Relaxed structures: Fm-3m ThSe(100) on Fm-3m LaSe(100)

1 cell of ThSe(100) on 1 of LaSe(100), with [01-1] along [011]; the film is strained by +2.6% and +2.6% in the plane and −0.8% along its normal. The learned potential PET-MAD placed the film on the substrate, for up to three pairs of terminations. DFT then relaxed up to 6 Å on each side of the interface, with the rest of the substrate held and the rest of the film rigid, and the same atoms of each slab alone.

The interface (4 La, 8 Se and 4 Th atoms), relaxed in r2SCAN+rVV10:
16
Lattice="4.3016 0 0 0 4.3016 0 0 0 34.56" pbc="T T F"
Se 4.301 0.008 6.593
La 2.149 2.159 6.887
La 4.301 0.003 9.744
Se 2.15 2.154 9.788
Se 4.297 0.016 12.763
La 2.146 2.168 12.798
La 4.293 0.064 15.754
Se 2.142 2.212 15.889
Se 4.29 0.14 18.726
Th 2.14 2.293 18.929
Th 0.004 0.315 21.674
Se 2.155 2.476 21.913
Se 0.032 0.394 24.596
Th 2.181 2.544 24.888
Th 0.054 0.301 27.407
Se 2.207 2.452 27.943

The strained slab of Fm-3m ThSe(100) alone (4 Se and 4 Th atoms), relaxed in r2SCAN+rVV10:
8
Lattice="4.3016 0 0 0 4.3016 0 0 0 23.04" pbc="T T F"
Se 4.286 0.399 6.833
Th 2.135 2.547 7.399
Th 4.296 0.539 9.936
Se 2.146 2.703 10.272
Se 0.011 0.527 12.91
Th 2.16 2.678 13.202
Th 0.032 0.435 15.721
Se 2.186 2.586 16.256
